Relaxed point defects in Hf3Ni4Si4 (Immm)

Each is one defect in a periodic cell, named by the atoms that it adds and removes. Nearby atoms may have rearranged, and its site needn't be the most stable one. Unless it was free, the lattice is the bulk crystal's, which may come from another functional.

One Hf vacancy (Hf23Ni32Si32), relaxed in r2SCAN:
87
Lattice="-7.6553 6.3303 0 15.3106 0 0 0 0 -12.5638" pbc="T T T"
Hf 0 3.148 -10.979
Hf -3.828 3.165 -10.984
Hf 3.828 3.165 -10.984
Hf 7.655 3.183 -10.979
Ni 1.919 1.268 -10.323
Ni 5.743 1.26 -10.349
Ni 9.568 1.26 -10.349
Ni 13.392 1.268 -10.323
Ni -5.737 5.062 -10.323
Ni -1.913 5.07 -10.349
Ni 1.913 5.07 -10.349
Ni 5.737 5.062 -10.323
Si 0 0 -9.984
Si 3.828 0 -9.872
Si 7.655 0 -9.87
Si 11.482 0 -9.872
Si -1.919 3.172 -8.972
Si 1.919 3.172 -8.972
Si 5.736 3.159 -8.972
Si 9.574 3.159 -8.972
Ni 0 1.886 -8.525
Ni 3.828 1.903 -8.493
Ni 7.655 1.908 -8.5
Ni 11.482 1.903 -8.493
Ni -3.827 4.427 -8.493
Ni 0 4.422 -8.5
Ni 3.827 4.427 -8.493
Ni 7.655 4.444 -8.525
Hf 1.904 0 -7.879
Hf 5.743 0 -7.871
Hf 9.568 0 -7.871
Hf 13.406 0 -7.879
Si 0 1.234 -6.282
Si 3.823 1.228 -6.282
Si 7.655 1.234 -6.282
Si 11.488 1.228 -6.282
Hf -1.914 3.169 -6.282
Hf 1.914 3.169 -6.282
Hf 5.741 3.161 -6.282
Hf 9.569 3.161 -6.282
Si -3.832 5.102 -6.282
Si 0 5.096 -6.282
Si 3.832 5.102 -6.282
Si 7.655 5.096 -6.282
Hf 1.904 0 -4.685
Hf 5.743 0 -4.693
Hf 9.568 0 -4.693
Hf 13.406 0 -4.685
Ni 3.828 1.903 -4.071
Ni 7.655 1.908 -4.064
Ni 11.482 1.903 -4.071
Ni -3.827 4.427 -4.071
Ni 0 4.422 -4.064
Ni 3.827 4.427 -4.071
Ni 0 1.886 -4.039
Ni 7.655 4.444 -4.039
Si -1.919 3.172 -3.591
Si 1.919 3.172 -3.591
Si 5.736 3.159 -3.591
Si 9.574 3.159 -3.591
Si 3.828 0 -2.692
Si 7.655 0 -2.693
Si 11.482 0 -2.692
Si 0 0 -2.58
Ni 1.919 1.268 -2.241
Ni 5.743 1.26 -2.215
Ni 9.568 1.26 -2.215
Ni 13.392 1.268 -2.241
Ni -5.737 5.062 -2.241
Ni -1.913 5.07 -2.215
Ni 1.913 5.07 -2.215
Ni 5.737 5.062 -2.241
Hf 0 3.148 -1.585
Hf -3.828 3.165 -1.579
Hf 3.828 3.165 -1.579
Hf 7.655 3.183 -1.585
Hf 3.86 0 0
Hf 7.655 0 0
Hf 11.451 0 0
Si -1.843 1.874 0
Si 1.843 1.874 0
Si 5.736 1.953 0
Si 9.574 1.953 0
Si -1.919 4.377 0
Si 1.919 4.377 0
Si 5.813 4.456 0
Si 9.498 4.456 0

One Ni vacancy (Hf24Ni31Si32), relaxed in r2SCAN:
87
Lattice="-7.6553 6.3303 0 15.3106 0 0 0 0 -12.5638" pbc="T T T"
Hf 0 6.324 -12.551
Hf 7.655 6.327 -12.56
Si -1.903 4.38 -12.544
Si 1.903 4.38 -12.544
Hf -3.824 3.161 -10.966
Hf 3.824 3.161 -10.966
Hf 7.655 3.175 -10.975
Hf 0 3.097 -10.946
Ni 1.941 1.246 -10.382
Ni 13.37 1.246 -10.382
Ni -5.745 5.072 -10.356
Ni 5.745 5.072 -10.356
Ni 5.748 1.258 -10.344
Ni 9.562 1.258 -10.344
Ni -1.909 5.055 -10.326
Ni 1.909 5.055 -10.326
Si 0 0.075 -9.876
Si -3.818 6.321 -9.875
Si 0 6.321 -9.86
Si 3.818 6.321 -9.875
Si -1.882 3.104 -8.953
Si 1.882 3.104 -8.953
Si 5.747 3.176 -8.977
Si 9.564 3.176 -8.977
Ni 3.834 1.905 -8.489
Ni 7.655 1.912 -8.498
Ni 11.476 1.905 -8.489
Ni -3.831 4.431 -8.502
Ni 0 4.37 -8.508
Ni 3.831 4.431 -8.502
Ni 7.655 4.46 -8.509
Hf 1.896 0.065 -7.886
Hf 13.415 0.065 -7.886
Hf -1.911 6.326 -7.871
Hf 1.911 6.326 -7.871
Si 3.842 1.235 -6.274
Si 7.655 1.228 -6.282
Si 11.469 1.235 -6.274
Si 0 1.283 -6.304
Hf -1.937 3.174 -6.259
Hf 1.937 3.174 -6.259
Hf 5.758 3.184 -6.288
Hf 9.553 3.184 -6.288
Si -3.845 5.117 -6.298
Si 0 5.077 -6.295
Si 3.845 5.117 -6.298
Si 7.655 5.139 -6.294
Hf 1.905 0.011 -4.691
Hf 13.405 0.011 -4.691
Hf -1.911 6.322 -4.694
Hf 1.911 6.322 -4.694
Ni 3.824 1.909 -4.064
Ni 7.655 1.902 -4.07
Ni 11.487 1.909 -4.064
Ni -3.832 4.426 -4.081
Ni 0 4.425 -4.061
Ni 3.832 4.426 -4.081
Ni 7.655 4.427 -4.076
Ni 0 1.901 -4.05
Si -1.914 3.172 -3.573
Si 1.914 3.172 -3.573
Si 5.744 3.166 -3.594
Si 9.567 3.166 -3.594
Si 7.655 0.003 -2.686
Si -3.827 6.326 -2.697
Si 3.827 6.326 -2.697
Si 7.655 6.321 -2.689
Ni 1.914 1.259 -2.22
Ni 5.74 1.26 -2.217
Ni 9.571 1.26 -2.217
Ni 13.397 1.259 -2.22
Ni -5.741 5.069 -2.216
Ni -1.909 5.07 -2.2
Ni 1.909 5.07 -2.2
Ni 5.741 5.069 -2.216
Hf -3.832 3.171 -1.588
Hf 0 3.158 -1.574
Hf 3.832 3.171 -1.588
Hf 7.655 3.165 -1.59
Si -1.93 1.924 -0.013
Si 1.93 1.924 -0.013
Si 5.744 1.936 0.001
Si 9.566 1.936 0.001
Si 5.738 4.397 0.001
Si 9.572 4.397 0.001
Hf -3.811 6.322 -0.003
Hf 3.811 6.322 -0.003

One Si vacancy (Hf24Ni32Si31), relaxed in r2SCAN:
87
Lattice="-7.6553 6.3303 0 15.3106 0 0 0 0 -12.5638" pbc="T T T"
Hf 0 3.175 -10.981
Hf 3.83 3.16 -10.974
Hf 7.655 3.16 -10.978
Hf 11.481 3.16 -10.974
Ni 1.92 1.256 -10.38
Ni 5.744 1.251 -10.352
Ni 9.567 1.251 -10.352
Ni 13.39 1.256 -10.38
Ni -5.747 5.067 -10.334
Ni -1.922 5.062 -10.337
Ni 1.922 5.062 -10.337
Ni 5.747 5.067 -10.334
Si 0 -0.001 -9.868
Si 3.815 0.001 -9.859
Si 11.495 0.001 -9.859
Si 0 6.31 -9.864
Si -1.92 3.145 -8.967
Si 1.92 3.145 -8.967
Si 5.749 3.156 -8.976
Si 9.561 3.156 -8.976
Ni 0 1.891 -8.574
Ni 3.842 1.906 -8.496
Ni 7.655 1.889 -8.501
Ni 11.468 1.906 -8.496
Ni -3.845 4.427 -8.498
Ni 0 4.394 -8.474
Ni 3.845 4.427 -8.498
Ni 7.655 4.416 -8.499
Hf 1.864 0.045 -7.857
Hf 13.446 0.045 -7.857
Hf -1.925 6.327 -7.864
Hf 1.925 6.327 -7.864
Si 3.8 1.245 -6.282
Si 7.655 1.224 -6.282
Si 11.511 1.245 -6.282
Hf -1.906 3.18 -6.282
Hf 1.906 3.18 -6.282
Hf 5.763 3.168 -6.282
Hf 9.548 3.168 -6.282
Si -3.847 5.097 -6.282
Si 0 5.102 -6.282
Si 3.847 5.097 -6.282
Si 7.655 5.14 -6.282
Hf 1.864 0.045 -4.707
Hf 13.446 0.045 -4.707
Hf -1.925 6.327 -4.7
Hf 1.925 6.327 -4.7
Ni 3.842 1.906 -4.068
Ni 7.655 1.889 -4.062
Ni 11.468 1.906 -4.068
Ni -3.845 4.427 -4.066
Ni 0 4.394 -4.09
Ni 3.845 4.427 -4.066
Ni 7.655 4.416 -4.065
Ni 0 1.891 -3.989
Si -1.92 3.145 -3.597
Si 1.92 3.145 -3.597
Si 5.749 3.156 -3.588
Si 9.561 3.156 -3.588
Si 0 -0.001 -2.696
Si 3.815 0.001 -2.705
Si 11.495 0.001 -2.705
Si 0 6.31 -2.7
Ni 1.92 1.256 -2.184
Ni 5.744 1.251 -2.212
Ni 9.567 1.251 -2.212
Ni 13.39 1.256 -2.184
Ni -5.747 5.067 -2.23
Ni -1.922 5.062 -2.227
Ni 1.922 5.062 -2.227
Ni 5.747 5.067 -2.23
Hf 0 3.175 -1.583
Hf 3.83 3.16 -1.589
Hf 7.655 3.16 -1.586
Hf 11.481 3.16 -1.589
Hf 0 0.011 0
Hf 3.822 0 0
Hf 11.488 0 0
Si -1.915 1.942 0
Si 1.915 1.942 0
Si 5.74 1.931 0
Si 9.57 1.931 0
Si -1.919 4.401 0
Si 1.919 4.401 0
Si 5.744 4.399 0
Si 9.567 4.399 0
Hf 0 6.33 0
